Relaxed structures: amorphous SiO2/HfO2 with an oxide layer of 75% In and 25% Zr

Each slab has the added oxide between SiO2 below and HfO2 above. Learned potentials melted, quenched and relaxed it. DFT then relaxed only its middle, for up to 12 steps.

A slab (Hf24In6O109Si24Zr2), relaxed in r2SCAN:
165
Lattice="10.5 0 0 0 10.5 0 0 0 29" pbc="T T F"
O 4.016 4.548 5.357
O 9.2 5.596 5.429
O 5.059 8.904 5.438
O 1.372 5.433 5.476
O 3.246 7.139 5.536
O 6.581 5.103 5.563
O 7.426 7.683 5.602
O 5.934 2.507 5.721
O 7.062 10.428 5.675
O 8.515 2.015 5.824
O 2.529 9.743 5.815
Si 2.9 5.617 5.944
O 0.161 3.307 5.997
Si 5.436 4.038 6.028
Si 7.759 6.128 6.011
O 0.315 0.647 6.127
Si 0.003 4.905 6.15
Si 3.629 8.592 6.108
Si 6.535 8.962 6.104
Si 7.073 1.446 6.254
Si 9.963 1.967 6.527
Si 1.467 10.311 6.9
O 5.168 4.098 7.643
O 2.956 5.472 7.569
O 7.894 6.068 7.622
O 0.84 8.974 7.618
O 10.377 5.223 7.749
O 3.792 8.636 7.744
O 6.391 8.9 7.743
O 7.075 1.338 7.873
O 2.117 0.875 7.973
O 9.82 1.981 8.147
O 5.305 6.587 8.103
Si 4.356 5.309 8.368
O 4.625 1.343 8.452
Si 5.158 8.145 8.485
Si 9.157 5.873 8.602
O 9.681 7.38 8.989
Si 10.454 8.788 8.987
Si 6.069 1.7 9.123
O 9.42 10.04 9.072
Si 3.219 0.887 9.206
Si 9.785 1.071 9.482
O 6.147 3.202 9.837
O 3.992 4.761 9.834
O 2.72 7.184 9.939
O 8.81 5.173 9.992
O 3.275 9.933 9.956
O 5.515 8.146 10.066
O 0.875 8.864 10.316
O 6.35 0.764 10.441
O 0.628 1.16 10.358
O 8.704 1.732 10.531
O 3.133 1.952 10.453
Si 2.479 8.667 10.591
Si 5.218 4.189 10.733
O 1.085 4.376 10.727
O 5.875 5.631 11.147
Si 6.21 7.213 11.181
Zr 1.645 6.08 11.303
O 7.855 7.274 11.339
Si 8.838 5.935 11.434
Si 7.564 1.043 11.51
In 0.45 2.694 11.641
O 10.246 6.479 11.943
Si 3.534 2.173 12.018
O 4.602 3.417 12.007
O 2.661 8.309 12.16
O 8.098 10.219 12.208
O 8.1 4.86 12.374
O 7.251 2.288 12.558
O 5.801 7.924 12.573
O 3.963 0.883 12.859
O 2.177 2.69 12.902
O 2.648 5.658 13.027
Si 8.135 3.479 13.192
O 9.713 3.022 13.312
In 4.019 7.191 13.37
In 7.689 8.608 13.374
O 5.352 5.965 14.443
In 2.279 4.294 14.541
In 2.958 1.195 14.629
O 7.806 3.953 14.743
O 8.437 7.089 14.726
O 3.817 8.61 14.901
O 6.875 9.657 14.889
O 1.63 10.043 15.089
O 3.761 3.091 15.212
O 0.406 4.91 15.17
O 1.448 7.423 15.446
O 9.001 1.419 15.508
Hf 9.634 3.263 15.577
Hf 6.679 5.723 15.713
Si 2.373 8.694 15.682
O 1.121 2.201 15.795
Zr 10.043 6.746 15.92
In 10.325 0.071 16.019
Hf 5.409 9.457 15.992
O 4.511 0.787 16.067
O 5.984 7.453 16.694
O 5.771 4.361 16.942
O 8.893 5.417 16.899
O 9.784 8.685 16.978
Hf 4.406 2.595 17.133
O 2.871 8.948 17.197
O 2.702 3.869 17.46
O 9.94 3.195 17.574
Hf 1.3 2.357 17.869
O 6.038 9.746 17.879
O 0.659 0.397 18.041
O 3.077 1.321 18.292
O 5.999 2.109 18.307
O 0.83 5.909 18.481
O 8.567 0.684 18.682
Hf 5.939 7.685 18.694
Hf 9.67 4.748 18.813
O 7.208 6.154 18.832
O 4.45 6.219 18.868
Hf 9.638 9.531 18.868
Hf 2.628 9.902 18.921
Hf 6.163 4.452 18.966
Hf 2.716 5.164 19.014
Hf 6.734 0.522 19.167
O 0.964 3.557 19.504
O 4.295 3.689 19.471
O 7.957 3.673 19.499
O 7.801 8.771 19.49
O 0.966 8.866 19.529
O 4.31 8.891 19.535
O 2.645 4.857 21.107
O 6.147 4.859 21.106
O 9.645 4.857 21.105
O 2.644 10.11 21.119
O 6.147 10.109 21.116
O 9.643 10.109 21.121
O 2.646 2.329 21.306
O 6.143 2.33 21.307
O 9.644 2.33 21.307
O 2.645 7.583 21.311
O 6.144 7.582 21.31
O 9.645 7.582 21.311
Hf 0.895 3.444 21.588
Hf 4.394 3.443 21.59
Hf 7.893 3.444 21.588
Hf 0.895 8.697 21.603
Hf 4.396 8.695 21.601
Hf 7.895 8.696 21.602
Hf 2.644 0.86 22.701
Hf 6.144 0.858 22.7
Hf 9.643 0.862 22.702
Hf 2.644 6.105 22.693
Hf 6.144 6.105 22.693
Hf 9.644 6.104 22.693
O 0.895 2.006 23.118
O 4.393 2.003 23.121
O 7.892 2.005 23.119
O 0.894 4.809 23.063
O 4.396 4.809 23.063
O 7.897 4.81 23.063
O 0.895 7.25 23.122
O 4.393 7.249 23.123
O 7.892 7.25 23.122
O 0.896 10.064 23.078
O 4.399 10.061 23.075
O 7.893 10.063 23.077

A slab (Hf24In6O109Si24Zr2), relaxed in r2SCAN:
165
Lattice="10.5 0 0 0 10.5 0 0 0 29" pbc="T T F"
O 4.233 2.712 5.235
O 6.726 3.791 5.165
O 1.91 1.123 5.624
O 9.252 4.657 5.661
Si 5.255 3.833 5.85
O 4.84 5.424 5.829
O 0.233 6.815 5.978
O 0.331 9.541 6
Si 3.357 1.663 6.151
Si 7.985 3.82 6.193
O 4.16 0.255 6.379
O 8.288 2.269 6.511
O 8.543 8.26 6.453
Si 10.364 5.351 6.616
Si 10.164 8.204 6.613
Si 1.011 0.326 6.726
O 1.026 4.237 6.759
O 6.202 9.382 6.853
O 4.175 7.852 6.985
Si 4.406 6.244 7.194
Si 4.647 9.438 7.232
O 10.489 1.35 7.431
O 2.946 2.609 7.432
O 5.408 3.419 7.446
Si 7.622 9.087 7.506
O 7.623 4.59 7.583
O 3.037 5.492 7.585
Si 8.918 1.454 7.749
Si 2.288 4.052 7.76
O 8.337 10.475 7.843
O 1.908 10.267 7.95
O 9.9 5.67 8.148
O 10.433 8.205 8.227
Si 6.268 4.406 8.436
O 5.475 5.844 8.403
O 4.267 9.809 8.773
O 7.386 8.302 8.892
O 8.599 2.178 9.147
Si 10.288 6.881 9.154
Si 2.835 10.367 9.257
O 1.869 4.072 9.358
O 6.536 3.632 9.804
O 1.19 6.567 9.87
O 6.346 0.986 10.148
O 3.208 1.238 10.125
Si 7.36 2.253 10.175
O 9.157 7.078 10.304
Si 7.751 7.872 10.387
Si 1.743 5.196 10.539
O 2.099 9.721 10.598
O 6.517 6.983 10.929
O 3.133 5.505 11.285
Si 2.54 0.558 11.479
O 8.011 2.28 11.641
O 7.871 9.018 11.576
O 0.699 4.838 11.74
In 5.589 0.525 11.928
O 1.452 1.555 12.082
O 6.588 4.723 12.173
Si 6.294 6.257 12.355
O 3.634 0.2 12.634
Si 3.595 5.298 12.843
O 4.825 6.386 12.967
O 3.748 3.721 13.098
Si 7.377 8.796 13.129
Zr 7.367 3.273 13.22
O 9.061 4.563 13.242
O 5.841 9.333 13.22
Si 0.174 4.751 13.26
O 5.743 1.976 13.399
O 7.353 7.135 13.404
Si 0.953 1.821 13.594
O 10.166 0.872 13.691
O 0.746 3.376 13.897
O 2.595 5.834 13.988
O 8.288 9.633 14.134
O 0.169 5.966 14.381
Zr 4.071 2.345 14.557
Si 9 0.471 14.731
O 2.07 1.377 14.698
In 4.096 9.328 14.662
O 8.025 1.766 14.793
O 7.023 4.515 14.876
Hf 8.664 5.83 14.968
O 1.97 8.734 15.061
O 4.491 0.583 15.702
Hf 2.228 6.771 15.653
O 4.186 7.563 15.725
O 4.55 3.617 15.862
O 9.715 0.16 16.131
O 8.922 7.413 16.055
In 1.45 10.485 16.218
In 7.405 3.068 16.317
O 9.073 4.471 16.366
O 3.241 5.749 17.333
O 0.887 6.367 17.327
O 3.002 9.724 17.502
O 0.849 1.676 17.683
O 5.994 2.373 17.687
O 5.907 5.649 17.734
In 4.734 7.47 17.739
O 3.388 2.296 17.812
Hf 9.789 7.646 17.793
O 0.548 9.334 17.846
O 5.69 9.367 17.804
Hf 4.443 0.569 17.93
O 8.647 2.252 17.869
Hf 4.443 4.087 17.872
Hf 9.677 0.492 18.29
In 9.682 4.211 18.253
O 8.538 9.154 18.307
O 8.747 6.251 18.714
Hf 1.959 5.946 19.152
O 3.161 7.61 19.248
Hf 1.965 2.264 19.281
Hf 1.955 9.307 19.346
Hf 7.133 2.308 19.423
O 3.012 4.199 19.359
Hf 6.985 5.661 19.425
Hf 6.924 9.457 19.39
O 3.071 0.537 19.608
O 5.688 0.633 19.732
O 8.213 0.617 19.733
O 8.171 4.001 19.684
O 0.596 4.085 19.662
O 5.659 3.998 19.77
O 0.58 7.546 19.762
O 6.081 7.553 19.776
O 0.487 0.525 19.872
O 1.66 2.317 21.474
O 6.91 2.32 21.473
O 1.658 5.807 21.475
O 6.909 5.81 21.475
O 1.656 9.308 21.471
O 6.906 9.313 21.469
O 4.383 2.31 21.673
O 9.631 2.311 21.667
O 4.38 5.808 21.674
O 9.63 5.81 21.671
O 4.378 9.306 21.667
O 9.629 9.311 21.661
Hf 0.244 0.561 21.953
Hf 5.492 0.557 21.955
Hf 0.247 4.06 21.957
Hf 5.497 4.059 21.961
Hf 0.243 7.56 21.954
Hf 5.492 7.557 21.957
Hf 2.908 2.307 23.061
Hf 8.158 2.309 23.057
Hf 2.906 5.805 23.062
Hf 8.158 5.81 23.06
Hf 2.905 9.304 23.058
Hf 8.157 9.31 23.053
O 1.61 0.561 23.427
O 6.861 0.563 23.426
O 1.613 4.06 23.435
O 6.864 4.063 23.436
O 1.609 7.557 23.43
O 6.862 7.564 23.428
O 4.05 0.552 23.48
O 9.302 0.557 23.478
O 4.056 4.055 23.487
O 9.306 4.058 23.481
O 4.051 7.557 23.485
O 9.303 7.563 23.479

A slab (Hf24In6O109Si24Zr2), relaxed in r2SCAN:
165
Lattice="10.5 0 0 0 10.5 0 0 0 30" pbc="T T F"
O 2.177 1.953 5.474
O 4.917 3.121 5.736
O 10.025 1.533 5.892
O 7.594 2.522 5.988
O 1.139 9.95 5.994
O 7.888 10.375 6.121
Si 3.613 2.255 6.247
Si 1.027 1.058 6.252
O 4.228 0.771 6.42
Si 8.544 1.323 6.536
O 7.317 7.693 6.518
Si 6.32 3.353 6.573
O 6.665 4.953 6.58
O 0.892 7.412 6.732
O 9.104 5.886 6.853
O 3.289 8.769 6.872
Si 1.653 8.799 7.041
O 0.946 4.78 7.074
Si 7.343 9.203 7.121
Si 7.544 6.204 7.16
Si 0.102 6.146 7.382
Si 4.272 9.977 7.39
O 3.107 3.1 7.547
O 5.803 9.532 7.512
O 1.308 1.248 7.857
O 6.145 2.661 8.051
Si 2.081 4.221 8.082
O 8.712 1.345 8.181
O 3.034 5.487 8.437
O 8.376 9.32 8.401
O 1.35 9.315 8.582
O 7.179 6.339 8.739
O 3.615 0.023 8.775
Si 2.012 0.276 8.969
O 10.498 6.438 8.962
Si 8.544 0.18 9.305
O 1.196 4.035 9.466
Si 5.641 3.032 9.56
O 5.029 4.506 9.638
Si 3.977 5.712 9.717
O 4.943 7.001 9.695
O 7.054 0.339 9.964
O 9.134 4.407 10.044
Si 0.095 5.154 10.019
Si 6.507 6.87 10.101
O 4.52 2.086 10.173
O 9.684 0.102 10.49
O 2.152 0.853 10.46
O 6.934 3.115 10.511
O 6.742 8.346 10.704
Si 6.247 9.886 11.012
Si 3.692 1.037 11.076
Si 7.922 4.235 11.078
O 3.181 5.89 11.094
O 4.652 10.203 11.113
O 7.105 5.749 11.261
O 0.358 5.698 11.467
Si 10.035 10.155 12.051
O 1.122 9.812 12.365
O 6.812 10.262 12.447
O 3.341 1.683 12.508
O 8.403 3.642 12.512
O 9.284 8.792 12.479
Si 3.471 5.828 12.694
In 0.041 7.101 12.834
O 3.773 4.266 12.944
O 9.556 0.767 13.178
O 4.776 6.679 13.226
O 2.112 6.403 13.409
Si 3.394 2.863 13.64
In 6.834 6.181 13.626
O 3.396 9.347 13.687
Si 1.863 9.619 13.825
O 8.978 6.376 13.942
Si 7.819 3.255 14.009
Zr 7.703 10.146 14.131
O 6.656 4.287 14.314
O 6.943 8.162 14.309
O 7.269 1.754 14.391
In 0.235 2.079 14.427
O 1.968 3.075 14.4
O 4.542 2.44 14.658
O 1 8.464 14.686
In 4.906 8.474 14.746
O 1.447 0.347 14.838
O 9.144 3.354 15.006
O 5.947 10.273 15.362
In 2.071 6.662 15.476
O 9.04 9.319 15.564
Hf 8.858 7.264 15.774
Hf 5.675 1.599 15.973
O 7.252 6.248 16.166
O 0.122 6.307 16.195
O 3.813 7.571 16.183
O 3.195 5.066 16.263
Zr 0.299 9.973 16.366
O 10.29 1.38 16.543
O 3.988 1.862 17.165
O 7.307 2.052 17.178
Hf 9.127 3.132 17.17
In 2.516 3.364 17.206
O 0.498 3.806 17.231
O 9.035 7.613 17.842
Hf 3.886 6.238 17.859
O 1.848 7.343 17.885
O 1.448 10.045 17.993
O 8.838 4.886 18.095
Hf 7.058 5.995 18.129
O 5.645 7.575 18.053
O 5.41 4.974 18.207
Hf 0.45 5.725 18.167
O 9.137 10.344 18.434
O 5.643 10.491 18.377
O 2.29 4.969 18.711
Hf 7.343 0.988 19.052
Hf 4.033 1.135 19.065
O 2.069 2.099 19.081
O 9.197 2.333 19.097
Hf 0.301 0.897 19.18
O 5.66 2.286 19.44
Hf 1.969 8.456 19.567
Hf 9.028 8.55 19.624
Hf 5.482 8.684 19.637
O 3.628 9.698 19.726
O 3.768 7.096 19.836
O 0.247 6.956 19.858
O 7.423 6.981 19.894
O 7.301 9.603 20.025
O 0.328 9.599 20.188
O 0.304 4.348 20.652
O 7.343 4.325 20.724
O 3.851 4.322 20.826
O 0.318 1.822 21.009
O 3.744 1.823 21.008
O 7.528 1.751 20.988
Hf 2.091 3.369 21.122
Hf 9.078 3.346 21.197
Hf 5.58 3.366 21.201
O 2.063 7.793 21.6
O 5.565 7.792 21.595
O 9.077 7.789 21.599
Hf 0.335 6.256 21.799
Hf 3.835 6.259 21.797
Hf 7.34 6.257 21.797
O 2.084 5.27 22.296
O 5.585 5.273 22.294
O 9.084 5.266 22.304
O 2.068 10.364 22.277
O 5.573 10.365 22.265
O 9.068 10.36 22.28
Hf 0.314 0.962 22.824
Hf 3.815 0.965 22.814
Hf 7.316 0.964 22.826
O 2.074 2.3 22.979
O 5.572 2.3 22.981
O 9.075 2.296 22.997
Hf 2.071 8.696 23.406
Hf 5.572 8.701 23.401
Hf 9.074 8.692 23.407
O 0.325 7.441 23.544
O 3.824 7.445 23.538
O 7.325 7.447 23.535
O 0.32 9.882 24.126
O 3.827 9.887 24.117
O 7.314 9.885 24.126

A slab (Hf24In6O109Si24Zr2), relaxed in r2SCAN:
165
Lattice="10.5 0 0 0 10.5 0 0 0 29" pbc="T T F"
O 7.251 0.693 5.241
O 4.544 0.043 5.325
O 0.292 7.362 5.272
O 1.915 9.595 5.397
O 9.718 9.804 5.357
O 3.735 7.748 5.466
O 5.562 2.706 5.715
O 0.119 4.393 5.69
Si 0.486 8.895 5.841
Si 3.477 9.357 5.847
Si 5.759 1.071 5.878
Si 8.717 0.44 5.973
O 9.642 1.796 5.971
O 4.323 5.068 5.971
Si 0.344 5.976 6.168
Si 3.5 6.407 6.428
Si 5.507 4.121 6.587
O 1.92 6.02 6.646
Si 10.071 3.192 6.684
O 6.832 5.11 6.718
O 9.479 6.137 7.098
O 8.721 3.647 7.449
O 8.28 10.356 7.445
O 5.866 0.78 7.474
O 0.529 8.757 7.476
O 3.595 9.379 7.476
Si 8.234 5.179 7.586
O 0.654 3.058 7.9
O 4.152 6.838 7.855
O 6.113 8.684 7.861
O 5.189 3.599 8.095
Si 6.819 10.139 8.128
Si 4.563 8.34 8.28
O 0.574 0.648 8.472
Si 0.458 9.596 8.848
Si 0.467 2.069 9.135
O 7.974 5.804 9.07
O 9.517 9.224 9.486
Si 5.671 3.882 9.639
O 7.072 10.337 9.705
O 9.511 2.13 9.831
O 7.171 3.304 9.931
O 4.435 8.555 9.858
O 1.455 8.959 9.961
O 5.75 5.462 10.108
O 1.69 2.208 10.167
Si 7.184 6.342 10.417
Si 8.231 9.426 10.41
O 7.549 7.944 10.526
O 4.66 2.974 10.572
Si 8.567 3.129 10.696
O 9.513 4.421 10.9
O 0.381 6.631 11.067
Si 1.277 7.999 11.287
Si 4.166 8.222 11.421
O 2.761 7.432 11.579
O 8.775 10.344 11.636
Si 1.521 2.593 11.706
O 1.432 4.196 11.789
Si 0.149 5.191 11.775
O 7.543 5.835 11.938
O 5.333 7.339 12.026
O 8.291 2.401 12.141
Si 4.575 2.572 12.133
O 4.056 9.616 12.237
O 0.306 1.72 12.362
Si 9.224 1.118 12.539
O 2.946 2.298 12.5
O 0.69 8.832 12.521
O 5.282 1.282 12.811
O 5.341 3.749 12.93
In 5.693 5.769 13.169
O 10.278 5.336 13.338
Si 4.784 10.333 13.493
In 8.663 6.562 13.69
O 8.668 8.559 13.915
O 9.086 0.609 14.047
O 6.082 9.615 14.06
Hf 0.02 9.481 14.291
O 7.362 4.984 14.503
O 3.697 0.107 14.665
In 2.455 2.042 14.728
In 6.357 2.916 14.686
O 1.193 0.496 14.909
O 4.906 5.85 15.072
O 4.275 2.828 15.22
O 2.143 4.129 15.212
O 1.325 8.396 15.449
Zr 7.582 9.822 15.389
O 6.959 1.31 15.734
In 0.28 4.882 15.663
O 9.515 6.505 15.674
Hf 3.944 4.537 16.16
O 6.873 7.727 16.165
O 9.515 9.445 16.199
O 10.109 3.083 16.334
Hf 2.564 9.802 16.306
Hf 6.933 5.675 16.409
O 6.07 3.789 16.696
O 4.066 8.794 17.015
Hf 10.484 7.788 17.052
O 1.817 1.007 17.376
O 4.486 1.007 17.437
O 6.871 9.971 17.443
O 0.945 5.932 17.512
O 5.282 6.111 17.736
Hf 5.755 8.235 17.731
Zr 10.371 1.874 17.773
Hf 6.36 1.604 17.876
O 8.232 5.604 17.855
O 1.539 8.835 17.904
O 3.226 4.109 18.032
O 8.463 1.351 18.067
Hf 3.273 2.019 18.556
O 9.422 8.243 18.712
O 0.999 3.057 18.954
O 5.162 2.882 19.121
Hf 1.348 4.991 19.273
Hf 8.194 10.038 19.306
Hf 4.875 4.847 19.442
O 6.987 8.249 19.38
Hf 8.322 6.625 19.497
In 1.385 9.855 19.581
O 10.101 0.385 19.77
O 6.665 0.683 19.798
O 2.941 0.697 19.951
O 6.569 5.707 20.02
O 3.106 5.755 19.953
O 10.173 5.881 19.977
O 1.341 4.529 21.607
O 4.84 4.527 21.605
O 8.338 4.53 21.608
O 1.342 9.78 21.604
O 4.839 9.777 21.606
O 8.338 9.78 21.603
O 1.341 1.806 21.8
O 4.839 1.803 21.8
O 8.339 1.806 21.799
O 1.339 7.055 21.798
O 4.839 7.052 21.8
O 8.339 7.054 21.799
Hf 3.089 0.689 22.091
Hf 6.589 0.689 22.09
Hf 10.089 0.692 22.087
Hf 3.088 5.939 22.088
Hf 6.588 5.939 22.091
Hf 10.088 5.94 22.091
Hf 1.341 3.275 23.191
Hf 4.84 3.274 23.189
Hf 8.34 3.274 23.19
Hf 1.34 8.525 23.187
Hf 4.84 8.522 23.189
Hf 8.34 8.525 23.186
O 3.09 2.125 23.617
O 6.59 2.125 23.616
O 10.089 2.127 23.615
O 3.09 4.566 23.561
O 6.587 4.566 23.563
O 10.089 4.568 23.563
O 3.088 7.374 23.613
O 6.59 7.375 23.616
O 10.089 7.378 23.614
O 3.089 9.816 23.563
O 6.59 9.816 23.562
O 10.088 9.818 23.556

A slab (Hf24In6O109Si24Zr2), relaxed in r2SCAN:
165
Lattice="10.5 0 0 0 10.5 0 0 0 29" pbc="T T F"
O 6.674 5.241 5.208
O 9.338 4.465 5.348
O 8.583 6.984 5.437
O 5.724 2.921 5.452
O 5.652 0.36 5.581
O 0.932 2.723 5.724
O 3.814 4.537 5.663
O 0.122 8.522 5.679
O 7.84 9.416 5.676
Si 8.158 5.497 5.837
O 5.369 8.294 5.828
O 1.144 0.239 5.922
Si 5.435 4.437 5.907
O 3.397 1.702 6.015
O 3.029 6.829 6.044
Si 9.041 8.372 6.093
Si 5.002 1.686 6.198
Si 6.322 9.556 6.242
Si 0.051 3.935 6.302
Si 1.845 1.586 6.425
O 1.177 5.092 6.524
Si 1.333 9.261 6.526
Si 2.759 5.348 6.625
O 2.973 9.179 6.569
Si 4.019 7.942 6.66
O 5.596 4.886 7.469
O 8.157 5.403 7.465
O 5.412 1.902 7.743
O 9.838 3.473 7.697
O 8.956 8.503 7.715
O 6.14 9.698 7.859
O 1.737 1.59 8.044
O 4.577 7.365 8.096
O 0.969 8.95 8.083
O 3.217 5.222 8.208
Si 8.679 4.283 8.515
Si 4.744 5.787 8.522
Si 9.995 9.21 8.728
O 9.903 0.354 8.777
O 7.448 3.324 8.973
Si 6.165 2.338 9.118
Si 0.796 1.155 9.278
Si 5.851 9.982 9.406
O 4.242 10.001 9.678
O 6.561 0.898 9.795
O 9.279 4.896 9.891
O 5.287 5.785 9.993
O 5.063 3.048 10.053
O 9.685 8.485 10.106
O 1.739 0.195 10.199
O 0.574 2.416 10.267
O 6.444 8.819 10.362
Si 3.224 0 10.823
O 2.857 3.46 11.499
Si 9.447 4.96 11.521
Si 4.914 6.024 11.539
O 3.911 1.252 11.595
Si 4.461 2.916 11.566
Si 1.311 2.997 11.611
Si 9.529 8.104 11.655
O 9.672 6.53 11.89
O 3.589 6.809 11.9
Si 6.6 8.425 11.921
O 0.341 4.229 12.029
O 2.86 9.523 12.068
O 4.974 4.553 12.214
O 6.201 6.86 12.153
O 8.233 4.305 12.32
O 8.137 8.626 12.313
O 0.12 8.997 12.392
O 5.711 2.397 12.633
O 1.242 1.86 12.828
O 5.618 9.311 12.882
In 3.773 8.152 13.406
Zr 1.28 10.097 13.384
In 6.645 4.23 13.548
In 5.271 0.723 13.663
O 1.823 8.382 14.414
O 3.448 0.124 14.517
O 10.29 0.397 14.508
In 0.481 2.444 14.694
O 4.962 7.337 14.943
O 5.38 3.632 15.06
O 7.726 5.647 15.094
O 8.996 2.701 15.245
O 6.604 1.085 15.343
In 8.547 0.317 15.636
O 0.668 4.45 15.64
O 7.909 8.817 15.828
O 2.197 2.259 16.047
Hf 9.126 4.508 16.108
Si 4.138 7.295 16.319
O 2.861 6.238 16.357
Hf 7.283 7.154 16.424
In 1.372 7.969 16.366
Hf 2.96 0.349 16.457
Hf 5.889 2.607 16.577
O 1.034 10.134 16.645
Hf 2.451 4.212 16.718
O 3.43 8.704 16.678
O 7.364 3.912 17.108
O 9.086 6.422 17.182
O 4.603 1.052 17.328
O 5.292 6.934 17.407
O 4.324 3.775 17.475
O 9.143 0.398 17.728
O 9.677 3.791 17.988
O 0.492 8.054 18.235
O 1.868 4.304 18.544
Hf 0.608 10.237 18.573
O 2.63 10.377 18.583
O 7.364 7.543 18.678
O 6.383 10.183 18.841
O 6.369 2.489 18.966
Hf 7.864 3.879 19.066
Hf 9.302 7.243 19.058
O 0.809 1.615 19.175
Hf 4.497 0.271 19.271
Zr 8.041 0.391 19.363
Hf 4.749 3.849 19.434
Hf 0.396 3.425 19.49
O 6.406 5.171 19.498
Hf 5.464 7.123 19.489
O 9.242 5.414 19.937
O 4.013 5.685 19.927
O 4.344 8.818 19.916
O 9.256 9.238 19.869
O 3.895 2.088 19.996
O 8.874 2.264 19.986
O 0.031 0.288 21.593
O 5.28 0.28 21.588
O 0.025 3.797 21.59
O 5.274 3.783 21.583
O 0.033 7.302 21.6
O 5.281 7.278 21.591
O 2.75 0.286 21.785
O 8 0.287 21.789
O 2.744 3.786 21.776
O 7.997 3.792 21.783
O 2.751 7.289 21.788
O 8.003 7.291 21.795
Hf 3.861 2.037 22.065
Hf 9.11 2.041 22.07
Hf 3.865 5.535 22.066
Hf 9.115 5.541 22.079
Hf 3.866 9.037 22.072
Hf 9.119 9.041 22.084
Hf 1.277 0.29 23.178
Hf 6.526 0.284 23.176
Hf 1.277 3.789 23.173
Hf 6.522 3.785 23.171
Hf 1.282 7.291 23.183
Hf 6.528 7.284 23.18
O 5.225 2.036 23.542
O 10.476 2.048 23.544
O 5.229 5.529 23.545
O 5.231 9.033 23.549
O 2.42 2.04 23.595
O 7.668 2.037 23.595
O 2.427 5.535 23.594
O 7.672 5.534 23.604
O 10.484 5.545 23.553
O 2.426 9.041 23.6
O 7.672 9.037 23.606
O 10.482 9.049 23.564

A slab (Hf24In6O109Si24Zr2), relaxed in r2SCAN:
165
Lattice="10.5 0 0 0 10.5 0 0 0 29" pbc="T T F"
O 9.456 5.36 5.22
O 6.75 5.894 5.242
O 4.896 7.964 5.216
O 4.37 0.25 5.516
O 0.571 7.324 5.516
O 1.628 4.806 5.602
O 2.514 9.02 5.618
O 4.18 5.397 5.674
Si 5.356 6.507 5.835
Si 4.083 9.208 5.94
O 6.089 2.103 5.983
O 3.513 2.834 5.961
Si 8.049 5.33 6.047
Si 0.357 5.767 5.955
O 0.042 10.028 5.97
Si 1.043 8.726 6.177
Si 4.574 1.642 6.334
Si 3.06 4.377 6.275
O 7.927 3.803 6.555
O 8.487 1.21 6.752
Si 7.349 2.369 6.964
Si 9.803 0.37 7.174
O 8.207 6.273 7.367
O 5.62 6.753 7.418
O 4.476 9.098 7.521
O 0.142 5.611 7.576
O 1.114 8.47 7.769
O 4.504 1.344 7.939
O 0.369 1.413 7.879
O 2.906 4.525 7.898
O 9.441 9.755 8.303
Si 4.758 7.742 8.355
O 6.78 2.412 8.5
Si 9.351 6.058 8.481
O 3.315 7.041 8.521
Si 0.017 8.71 8.927
Si 5.597 1.501 9.12
Si 2.688 5.642 9.109
O 2.45 2.463 9.225
Si 0.859 2.132 9.25
O 10.493 3.471 9.296
O 9.724 7.383 9.342
O 8.7 5.078 9.603
O 6.12 0.107 9.716
O 5.457 7.887 9.774
O 1.46 5.999 10.079
O 0.882 9.404 10.091
O 4.87 2.34 10.288
O 3.612 4.706 10.342
Si 3.416 2.972 10.417
Si 9.432 3.897 10.448
O 0.635 1.515 10.736
O 8.544 2.662 10.968
O 3.214 8.445 11.014
O 8.022 9.17 10.965
Si 6.734 10.084 11.148
Si 4.765 8.063 11.23
Si 1.84 9.185 11.375
O 10.192 4.508 11.732
O 2.681 2.623 11.795
O 6.995 0.914 12.044
Si 3.995 5.246 12.041
O 4.844 6.625 11.963
O 5.554 9.251 11.955
Si 1.499 1.524 12.129
Zr 0.708 6.123 12.076
O 2.184 0.047 12.151
Si 8.432 1.692 12.307
O 0.912 8.243 12.297
O 9.618 0.625 12.52
O 4.862 4.008 12.46
In 9.324 9.05 12.529
O 2.542 5.6 12.636
O 9.477 6.974 13.201
O 1.133 1.91 13.644
O 8.129 2.603 13.608
In 6.154 3.076 13.773
O 8.158 9.396 14.254
O 1.228 4.307 14.775
O 6.045 1.374 15.033
O 5.728 4.579 15.022
In 8.495 7.422 15.035
Si 1.274 2.695 15.06
O 3.166 6.484 15.702
Hf 7.682 0.113 15.78
O 2.754 2.293 15.786
O 10.486 2.358 16.001
O 6.668 7.133 16.009
In 4.419 0.742 16.093
Hf 1.372 5.789 16.069
Hf 5.051 5.962 16.1
O 10.303 7.017 16.05
O 6.158 9.78 16.574
O 8.614 8.959 16.738
O 1.197 4.388 17.539
O 8.305 1.227 17.574
O 4.899 4.648 17.642
O 3.636 10.094 17.6
O 4.822 1.895 17.852
Hf 10.027 2.737 17.92
In 3.025 3.106 17.906
O 8.317 3.917 17.903
O 8.354 6.67 17.992
O 1.485 6.88 17.954
O 4.781 7.308 17.96
Hf 10.015 7.96 18.012
Zr 6.871 8.197 17.972
O 1.369 1.835 18.157
In 6.468 3.103 18.172
Hf 2.939 8.338 18.423
O 1.019 9.341 18.378
O 8.741 9.075 19.165
O 6.288 9.757 19.214
Hf 4.686 0.446 19.446
Hf 8.104 0.374 19.476
Hf 1.449 0.454 19.521
O 3.097 4.491 19.494
Hf 8.362 5.378 19.487
Hf 1.306 5.463 19.487
Hf 4.862 5.758 19.473
O 10.159 4.241 19.561
O 6.498 4.514 19.73
O 9.962 1.378 19.764
O 6.504 1.692 19.914
O 10.147 6.855 19.866
O 6.558 7.026 19.877
O 3.128 9.626 19.941
O 3.096 1.7 19.967
O 3.074 6.972 19.97
O 1.299 0.534 21.587
O 4.809 0.534 21.588
O 8.3 0.532 21.591
O 1.299 5.784 21.587
O 4.806 5.785 21.589
O 8.3 5.781 21.591
O 1.298 3.058 21.78
O 4.801 3.059 21.781
O 8.298 3.057 21.787
O 1.301 8.309 21.779
O 4.803 8.309 21.783
O 8.301 8.308 21.785
Hf 3.051 1.945 22.071
Hf 6.55 1.942 22.076
Hf 10.048 1.942 22.074
Hf 3.051 7.195 22.071
Hf 6.552 7.192 22.075
Hf 10.05 7.194 22.073
Hf 1.3 4.529 23.169
Hf 4.801 4.529 23.171
Hf 8.299 4.528 23.174
Hf 1.302 9.779 23.169
Hf 4.804 9.779 23.172
Hf 8.303 9.778 23.174
O 3.052 0.571 23.54
O 6.551 0.569 23.55
O 10.051 0.571 23.546
O 3.049 5.821 23.541
O 6.55 5.819 23.548
O 10.049 5.821 23.545
O 3.048 3.381 23.595
O 6.547 3.378 23.601
O 10.051 3.38 23.598
O 3.051 8.631 23.596
O 6.552 8.628 23.6
O 10.054 8.63 23.597
